Relaxed structures from a DFT study of P on Ge's site at the 90° Shockley partial in Ge (Fd-3m)

They can include metastable forms and reference structures, such as a clean host or a free molecule. Learned potentials proposed many of the starting structures, and made any amorphous part.

The defect in the dipole's cell (Ge575P, charge +1), relaxed in r2SCAN:
576
Lattice="19.6782 -19.7375 0.0104 21.9969 19.7375 -0.0297 0 0 16.0607" pbc="T T T"
Ge 20.505 -16.854 0.015
Ge 22.786 -16.017 0.013
Ge 15.736 -13.564 0.012
Ge 22.695 -13.558 0.01
Ge 18.054 -12.736 0.014
Ge 24.974 -12.693 0.007
Ge 11.003 -10.297 0.013
Ge 18.02 -10.269 0.01
Ge 24.949 -10.25 0.004
Ge 20.343 -9.449 0.008
Ge 20.374 -6.986 0.008
Ge 27.269 -6.991 -0.004
Ge 15.731 -6.16 0.002
Ge 22.699 -6.162 0.003
Ge 29.576 -6.192 0.018
Ge 8.614 -6.142 0.009
Ge 15.833 -3.69 0.002
Ge 22.804 -3.7 0.004
Ge 29.611 -3.746 0.026
Ge 3.83 -2.874 0.021
Ge 18.206 -2.88 0.001
Ge 25.135 -2.872 -0.007
Ge 18.521 -0.428 0.009
Ge 1.128 0.417 0.031
Ge 20.855 0.416 -0.011
Ge 35.527 2.817 0.004
Ge 7.673 2.919 -0.005
Ge 21.152 2.868 0.002
Ge 14.356 3.019 0.016
Ge 30.622 3.584 0.038
Ge 23.498 3.7 0.001
Ge 37.828 3.707 -0.004
Ge 16.659 3.763 0.004
Ge 30.652 6.087 0.014
Ge 16.718 6.198 0.006
Ge 23.614 6.159 0.006
Ge 33 6.934 -0.011
Ge 19.023 7.004 0.001
Ge 25.954 6.972 0.003
Ge 25.988 9.441 0.004
Ge 19.048 9.451 0.002
Ge 14.468 10.254 0.018
Ge 21.347 10.285 -0.015
Ge 28.318 10.262 0.01
Ge 21.318 12.74 -0.009
Ge 28.292 12.74 -0.003
Ge 16.72 13.506 -0.016
Ge 23.621 13.569 -0.009
Ge 23.525 16.028 -0.012
Ge 18.898 16.826 -0.02
Ge 3.494 -0.411 0.082
Ge 7.951 0.451 0.072
Ge 14.434 12.686 0.055
Ge 31.922 -2.986 0.154
Ge 13.925 0.641 0.275
Ge 32.484 -0.645 0.682
Ge 11.604 0.649 1.304
Ge 34.795 -0.633 1.723
Ge 11.042 3.002 1.841
Ge 12.198 -6.082 1.943
Ge 12.233 -3.577 1.875
Ge 24.34 0.406 1.937
Ge 8.717 7.068 1.937
Ge 17.046 -16.856 2.022
Ge 19.34 -16.015 2.024
Ge 19.235 -13.557 2.018
Ge 26.125 -13.525 1.999
Ge 14.505 -12.795 2.018
Ge 21.537 -12.731 2.015
Ge 14.497 -10.298 2.01
Ge 21.503 -10.273 2.011
Ge 28.383 -10.247 1.982
Ge 16.838 -9.463 2.019
Ge 30.699 -9.494 2.002
Ge 9.839 -9.436 2.025
Ge 23.806 -9.438 2.012
Ge 30.685 -7.076 2.009
Ge 16.874 -6.983 2.022
Ge 23.834 -6.985 2.011
Ge 9.845 -6.926 2.012
Ge 19.22 -6.17 2.017
Ge 26.143 -6.164 2.003
Ge 5.035 -3.685 2.034
Ge 19.327 -3.703 2.021
Ge 26.234 -3.709 2.005
Ge 35.224 -3.021 2.009
Ge 21.676 -2.875 2.009
Ge 28.549 -2.911 2.042
Ge 7.357 -2.824 2.043
Ge 14.678 -2.817 1.987
Ge 21.967 -0.421 1.99
Ge 28.807 -0.45 1.959
Ge 17.491 0.422 2.038
Ge 39.367 0.415 1.986
Ge 4.265 2.888 2.014
Ge 17.717 2.878 2.015
Ge 24.66 2.858 1.994
Ge 34.173 3.529 2
Ge 27.055 3.642 1.989
Ge 20.039 3.702 2.01
Ge 6.509 3.77 1.98
Ge 13.271 3.898 1.997
Ge 27.133 6.124 1.996
Ge 34.161 6.051 1.992
Ge 20.145 6.159 2.006
Ge 13.298 6.302 2.01
Ge 29.494 6.92 2.038
Ge 15.607 7.034 2.014
Ge 22.463 6.994 2.005
Ge 29.51 9.424 2.014
Ge 15.613 9.46 2.025
Ge 22.504 9.454 2.004
Ge 17.904 10.282 2.008
Ge 24.822 10.283 2.002
Ge 17.865 12.724 2.006
Ge 24.798 12.749 2
Ge 20.151 13.555 2
Ge 27.118 13.584 2.003
Ge 20.054 16.005 1.991
Ge 22.331 16.848 1.992
Ge 22.017 19.31 2.002
Ge 32.972 -6.282 2.102
Ge 15.177 -0.386 2.085
Ge 4.67 0.437 2.088
Ge 31.712 2.761 2.113
Ge 32.958 -3.859 2.162
Ge 7.085 -0.353 2.197
Ge 31.102 0.353 2.415
Ge 11.74 -0.356 3.608
Ge 35.761 0.349 3.827
Ge 11.131 -2.765 3.91
Ge 38.177 -0.443 3.937
Ge 27.665 0.381 3.939
Ge 9.887 3.855 3.862
Ge 9.872 6.278 3.921
Ge 20.513 -16.849 4.031
Ge 22.792 -16.009 4.031
Ge 15.728 -13.584 4.02
Ge 22.691 -13.558 4.023
Ge 18.048 -12.75 4.023
Ge 24.978 -12.727 4.016
Ge 11.001 -10.305 4.03
Ge 18.02 -10.283 4.021
Ge 24.94 -10.283 4.014
Ge 20.343 -9.46 4.019
Ge 27.233 -9.464 3.996
Ge 13.331 -9.429 4.011
Ge 20.376 -6.997 4.019
Ge 27.234 -7.036 4.008
Ge 13.35 -6.924 3.986
Ge 29.544 -6.307 4.012
Ge 22.696 -6.165 4.017
Ge 8.684 -6.054 4.03
Ge 15.713 -6.131 4.027
Ge 29.571 -3.902 4.025
Ge 36.335 -3.773 4.044
Ge 22.801 -3.707 4.013
Ge 15.788 -3.649 4.035
Ge 8.671 -3.533 4.023
Ge 3.801 -2.884 4.03
Ge 18.183 -2.865 4.029
Ge 25.122 -2.88 4.01
Ge 3.476 -0.421 4.037
Ge 25.348 -0.421 3.988
Ge 1.149 0.426 4.011
Ge 20.873 0.414 4.033
Ge 28.165 2.811 4.036
Ge 35.488 2.821 3.98
Ge 14.292 2.907 3.981
Ge 21.165 2.869 4.012
Ge 7.621 3.018 4.014
Ge 16.604 3.709 4.017
Ge 23.513 3.696 4.001
Ge 37.809 3.684 3.988
Ge 16.696 6.162 4.019
Ge 23.627 6.162 3.999
Ge 32.999 6.923 4.011
Ge 19.005 6.981 4.01
Ge 25.97 6.978 3.999
Ge 12.16 7.072 4.014
Ge 19.038 9.431 4.01
Ge 12.16 9.49 4.024
Ge 26.007 9.457 3.997
Ge 14.476 10.244 4.045
Ge 21.336 10.273 4.02
Ge 28.343 10.296 4.012
Ge 21.309 12.728 4.008
Ge 28.34 12.793 4.003
Ge 16.719 13.523 4.024
Ge 23.609 13.557 4.002
Ge 23.505 16.014 3.998
Ge 18.904 16.839 4.002
Ge 18.5 -0.412 4.086
Ge 14.035 0.445 4.063
Ge 30.609 3.573 4.149
Ge 30.646 6.078 4.08
Ge 14.45 12.665 4.077
Ge 31.8 -3.005 4.182
Ge 8.05 0.629 4.3
Ge 31.238 -0.653 4.718
Ge 10.359 0.64 5.342
Ge 28.918 -0.646 5.748
Ge 39.35 0.411 5.941
Ge 10.921 2.982 5.871
Ge 17.017 -16.863 6.032
Ge 19.32 -16.028 6.036
Ge 19.224 -13.567 6.034
Ge 26.122 -13.51 6.039
Ge 14.554 -12.742 6.028
Ge 21.528 -12.742 6.032
Ge 14.526 -10.263 6.014
Ge 21.492 -10.285 6.03
Ge 28.385 -10.258 6
Ge 23.796 -9.458 6.021
Ge 30.684 -9.461 6.036
Ge 9.83 -9.444 6.041
Ge 16.86 -9.447 6.026
Ge 16.891 -6.977 6.023
Ge 23.816 -7.01 6.025
Ge 30.678 -7.04 6.045
Ge 9.842 -6.939 6.034
Ge 19.233 -6.167 6.025
Ge 26.121 -6.204 6.017
Ge 12.192 -6.091 6.01
Ge 26.182 -3.767 6.02
Ge 5.017 -3.707 6.026
Ge 19.342 -3.705 6.024
Ge 12.22 -3.588 5.986
Ge 28.485 -3.024 6.007
Ge 21.689 -2.873 6.023
Ge 35.169 -2.921 6.028
Ge 7.318 -2.821 6.019
Ge 34.893 -0.453 5.951
Ge 21.985 -0.42 6.035
Ge 24.317 0.431 6.019
Ge 4.27 2.901 6.028
Ge 17.703 2.871 6.027
Ge 24.632 2.889 6.027
Ge 13.232 3.742 5.998
Ge 20.035 3.693 6.017
Ge 27.009 3.684 6.022
Ge 34.316 3.663 6.025
Ge 6.52 3.793 6.043
Ge 34.232 6.14 6.014
Ge 13.265 6.188 6.006
Ge 20.14 6.154 6.015
Ge 27.117 6.152 6.015
Ge 8.731 7.047 5.956
Ge 15.572 6.989 6.027
Ge 22.464 6.975 6.004
Ge 22.518 9.432 6.021
Ge 29.486 9.449 6.034
Ge 17.913 10.25 6.024
Ge 24.828 10.272 6.003
Ge 17.868 12.69 6.019
Ge 24.793 12.738 6.005
Ge 20.151 13.539 6.018
Ge 27.111 13.565 6.009
Ge 20.063 16.005 6.017
Ge 22.339 16.854 6.006
Ge 22.037 19.321 5.981
Ge 32.977 -6.266 6.087
Ge 32.953 -3.845 6.142
Ge 14.633 -2.816 6.068
Ge 6.803 -0.384 6.129
Ge 4.501 0.433 6.068
Ge 17.32 0.427 6.095
Ge 31.993 2.798 6.137
Ge 29.468 6.961 6.053
Ge 15.605 9.428 6.053
Ge 14.893 -0.348 6.203
Ge 32.614 0.385 6.433
Ge 10.227 -0.39 7.621
Ge 10.85 -2.802 7.917
Ge 27.949 0.341 7.85
Ge 36.04 0.381 7.924
Ge 9.888 3.841 7.912
Ge 20.504 -16.854 8.045
Ge 22.786 -16.016 8.043
Ge 15.736 -13.564 8.042
Ge 22.695 -13.558 8.04
Ge 18.054 -12.736 8.044
Ge 24.974 -12.692 8.037
Ge 11.007 -10.298 8.046
Ge 18.022 -10.269 8.04
Ge 24.948 -10.25 8.033
Ge 13.344 -9.455 8.024
Ge 20.344 -9.449 8.038
Ge 27.25 -9.432 8.008
Ge 13.377 -6.966 8.001
Ge 20.375 -6.987 8.038
Ge 27.268 -6.992 8.025
Ge 15.732 -6.159 8.033
Ge 22.7 -6.163 8.034
Ge 29.575 -6.192 8.047
Ge 8.613 -6.144 8.04
Ge 36.321 -3.794 8.011
Ge 8.526 -3.668 8.028
Ge 15.834 -3.69 8.033
Ge 22.805 -3.701 8.034
Ge 3.83 -2.875 8.049
Ge 18.207 -2.879 8.033
Ge 25.137 -2.876 8.025
Ge 18.521 -0.426 8.04
Ge 25.522 -0.431 7.958
Ge 38.343 -0.434 7.985
Ge 20.856 0.417 8.021
Ge 28.212 2.809 7.985
Ge 35.526 2.819 8.034
Ge 7.672 2.917 8.026
Ge 21.151 2.872 8.03
Ge 14.356 3.018 8.046
Ge 23.492 3.713 8.043
Ge 37.828 3.707 8.025
Ge 16.659 3.761 8.032
Ge 30.653 6.085 8.043
Ge 16.711 6.196 8.036
Ge 23.617 6.186 8.017
Ge 9.863 6.263 7.965
Ge 33.001 6.934 8.019
Ge 12.162 7.037 8.008
Ge 19.017 6.998 8.021
Ge 25.963 6.966 8.029
Ge 25.963 9.43 8.017
Ge 12.157 9.457 8.015
Ge 21.362 10.27 8.045
Ge 21.327 12.743 8.042
Ge 28.288 12.739 8.024
Ge 16.715 13.509 8.014
Ge 23.623 13.576 8.01
Ge 23.523 16.036 8.016
Ge 18.893 16.835 8.013
Ge 29.61 -3.746 8.056
Ge 3.494 -0.411 8.112
Ge 1.128 0.417 8.061
Ge 7.949 0.448 8.103
Ge 30.624 3.582 8.069
Ge 19.046 9.44 8.053
Ge 14.456 10.256 8.052
Ge 28.303 10.263 8.052
Ge 14.429 12.688 8.087
Ge 31.921 -2.985 8.183
Ge 13.924 0.641 8.305
Ge 32.484 -0.644 8.712
Ge 11.604 0.649 9.334
Ge 34.794 -0.631 9.753
Ge 12.234 -3.576 9.905
Ge 11.042 3.001 9.871
Ge 19.235 -13.556 10.048
Ge 26.124 -13.526 10.029
Ge 14.506 -12.795 10.049
Ge 21.538 -12.731 10.045
Ge 14.501 -10.298 10.041
Ge 21.503 -10.273 10.042
Ge 28.377 -10.248 10.012
Ge 16.841 -9.463 10.05
Ge 30.691 -9.494 10.032
Ge 23.807 -9.438 10.043
Ge 30.681 -7.076 10.039
Ge 23.834 -6.987 10.041
Ge 9.845 -6.926 10.042
Ge 19.221 -6.17 10.048
Ge 26.144 -6.167 10.033
Ge 12.199 -6.082 9.973
Ge 26.236 -3.714 10.036
Ge 35.22 -3.019 10.039
Ge 21.677 -2.876 10.039
Ge 14.68 -2.814 10.017
Ge 28.809 -0.45 9.99
Ge 21.968 -0.42 10.02
Ge 24.34 0.406 9.967
Ge 39.367 0.42 10.017
Ge 4.264 2.888 10.045
Ge 17.723 2.89 10.046
Ge 24.662 2.861 10.024
Ge 34.174 3.53 10.03
Ge 27.057 3.641 10.019
Ge 20.053 3.715 10.041
Ge 6.509 3.769 10.01
Ge 13.271 3.897 10.027
Ge 27.136 6.122 10.027
Ge 34.162 6.051 10.023
Ge 20.134 6.184 10.037
Ge 13.294 6.302 10.041
Ge 15.604 7.033 10.044
Ge 22.469 7.023 10.035
Ge 8.715 7.068 9.967
Ge 29.507 9.422 10.045
P 22.497 9.457 10.034
Ge 17.89 10.286 10.039
Ge 24.792 10.274 10.032
Ge 17.858 12.729 10.037
Ge 24.77 12.756 10.03
Ge 20.142 13.565 10.03
Ge 27.111 13.565 10.033
Ge 20.051 16.015 10.022
Ge 22.33 16.852 10.022
Ge 22.016 19.314 10.032
Ge 17.047 -16.853 10.052
Ge 19.341 -16.014 10.054
Ge 9.839 -9.436 10.056
Ge 16.875 -6.983 10.052
Ge 32.968 -6.28 10.133
Ge 5.024 -3.696 10.065
Ge 19.327 -3.702 10.051
Ge 28.549 -2.912 10.072
Ge 7.35 -2.834 10.073
Ge 15.18 -0.382 10.115
Ge 4.668 0.436 10.118
Ge 17.496 0.429 10.069
Ge 31.714 2.76 10.144
Ge 29.496 6.918 10.068
Ge 15.601 9.459 10.056
Ge 32.955 -3.857 10.192
Ge 7.08 -0.359 10.227
Ge 31.102 0.352 10.446
Ge 11.74 -0.357 11.637
Ge 11.13 -2.766 11.939
Ge 35.759 0.351 11.857
Ge 9.886 3.854 11.892
Ge 24.978 -12.727 12.047
Ge 24.939 -10.284 12.045
Ge 20.344 -9.46 12.05
Ge 27.232 -9.465 12.028
Ge 13.334 -9.429 12.039
Ge 20.377 -6.998 12.049
Ge 27.233 -7.037 12.04
Ge 13.351 -6.924 12.016
Ge 29.543 -6.307 12.043
Ge 22.697 -6.166 12.047
Ge 22.802 -3.709 12.043
Ge 25.123 -2.883 12.038
Ge 25.35 -0.425 12.015
Ge 38.175 -0.437 11.966
Ge 1.149 0.426 12.042
Ge 27.665 0.38 11.968
Ge 35.488 2.823 12.01
Ge 14.291 2.906 12.011
Ge 21.164 2.872 12.046
Ge 7.62 3.015 12.043
Ge 16.604 3.708 12.049
Ge 23.507 3.709 12.02
Ge 37.81 3.685 12.02
Ge 23.63 6.189 12.048
Ge 9.87 6.277 11.951
Ge 33 6.923 12.041
Ge 25.978 6.972 12.034
Ge 12.158 7.072 12.045
Ge 19.035 9.421 12.02
Ge 25.983 9.446 12.045
Ge 21.352 10.259 12.02
Ge 28.328 10.298 12.031
Ge 21.318 12.732 12.017
Ge 28.336 12.792 12.037
Ge 23.612 13.565 12.044
Ge 23.503 16.022 12.031
Ge 18.899 16.848 12.03
Ge 20.513 -16.849 12.062
Ge 22.792 -16.008 12.062
Ge 15.728 -13.584 12.051
Ge 22.691 -13.558 12.054
Ge 18.048 -12.75 12.053
Ge 11.005 -10.305 12.058
Ge 18.022 -10.283 12.051
Ge 8.683 -6.056 12.06
Ge 15.714 -6.13 12.057
Ge 29.57 -3.902 12.056
Ge 36.333 -3.77 12.073
Ge 15.788 -3.648 12.065
Ge 8.668 -3.534 12.053
Ge 3.801 -2.885 12.063
Ge 18.183 -2.863 12.059
Ge 3.475 -0.421 12.067
Ge 18.5 -0.409 12.116
Ge 14.035 0.444 12.094
Ge 20.873 0.415 12.062
Ge 28.167 2.81 12.067
Ge 30.647 6.077 12.111
Ge 16.688 6.16 12.051
Ge 18.999 6.975 12.05
Ge 12.151 9.49 12.053
Ge 14.464 10.246 12.073
Ge 14.446 12.667 12.106
Ge 16.714 13.526 12.056
Ge 31.799 -3.005 12.213
Ge 30.611 3.572 12.179
Ge 8.049 0.626 12.329
Ge 31.238 -0.653 12.75
Ge 10.359 0.639 13.372
Ge 28.918 -0.646 13.779
Ge 10.921 2.982 13.9
Ge 14.526 -10.263 14.044
Ge 28.385 -10.258 14.032
Ge 26.121 -6.204 14.048
Ge 12.192 -6.091 14.039
Ge 12.22 -3.588 14.015
Ge 28.485 -3.024 14.038
Ge 34.893 -0.453 13.982
Ge 24.317 0.431 14.039
Ge 39.349 0.411 13.972
Ge 24.632 2.888 14.046
Ge 13.232 3.742 14.028
Ge 34.232 6.14 14.045
Ge 13.265 6.188 14.036
Ge 8.731 7.047 13.987
Ge 22.518 9.432 14.041
Ge 17.913 10.25 14.046
Ge 17.868 12.69 14.044
Ge 24.793 12.738 14.045
Ge 20.151 13.539 14.04
Ge 27.111 13.564 14.044
Ge 20.063 16.005 14.033
Ge 22.339 16.854 14.041
Ge 22.037 19.321 14.012
Ge 17.017 -16.863 14.063
Ge 19.32 -16.028 14.067
Ge 19.224 -13.567 14.065
Ge 26.122 -13.51 14.069
Ge 14.554 -12.742 14.058
Ge 21.528 -12.742 14.063
Ge 21.492 -10.285 14.061
Ge 23.797 -9.457 14.053
Ge 30.684 -9.461 14.068
Ge 9.83 -9.444 14.062
Ge 16.86 -9.447 14.056
Ge 16.891 -6.977 14.053
Ge 23.816 -7.01 14.055
Ge 30.678 -7.04 14.075
Ge 9.842 -6.939 14.064
Ge 32.977 -6.267 14.119
Ge 19.233 -6.167 14.055
Ge 26.182 -3.767 14.051
Ge 5.017 -3.707 14.059
Ge 19.342 -3.705 14.053
Ge 21.689 -2.873 14.051
Ge 35.169 -2.921 14.059
Ge 7.318 -2.821 14.05
Ge 14.633 -2.816 14.098
Ge 21.985 -0.42 14.063
Ge 4.501 0.433 14.098
Ge 17.32 0.427 14.126
Ge 4.27 2.901 14.059
Ge 17.703 2.871 14.06
Ge 20.035 3.693 14.051
Ge 27.009 3.684 14.05
Ge 34.316 3.663 14.056
Ge 6.521 3.792 14.072
Ge 20.14 6.154 14.055
Ge 27.116 6.152 14.058
Ge 15.572 6.988 14.06
Ge 22.464 6.975 14.057
Ge 29.468 6.962 14.083
Ge 15.605 9.427 14.067
Ge 29.486 9.449 14.055
Ge 24.827 10.272 14.055
Ge 32.953 -3.845 14.173
Ge 6.803 -0.384 14.16
Ge 14.893 -0.347 14.233
Ge 31.993 2.798 14.169
Ge 32.614 0.385 14.465
Ge 10.229 -0.389 15.651
Ge 10.852 -2.801 15.947
Ge 27.948 0.342 15.88
Ge 9.89 3.842 15.942
Ge 27.251 -9.431 16.04
Ge 13.376 -6.966 16.031
Ge 36.324 -3.797 16.04
Ge 25.519 -0.426 15.985
Ge 38.345 -0.441 16.014
Ge 36.041 0.378 15.955
Ge 28.21 2.81 16.016
Ge 9.865 6.264 15.995
Ge 12.164 7.037 16.039
Ge 12.166 9.457 16.044
Ge 13.341 -9.455 16.052
Ge 8.529 -3.666 16.059
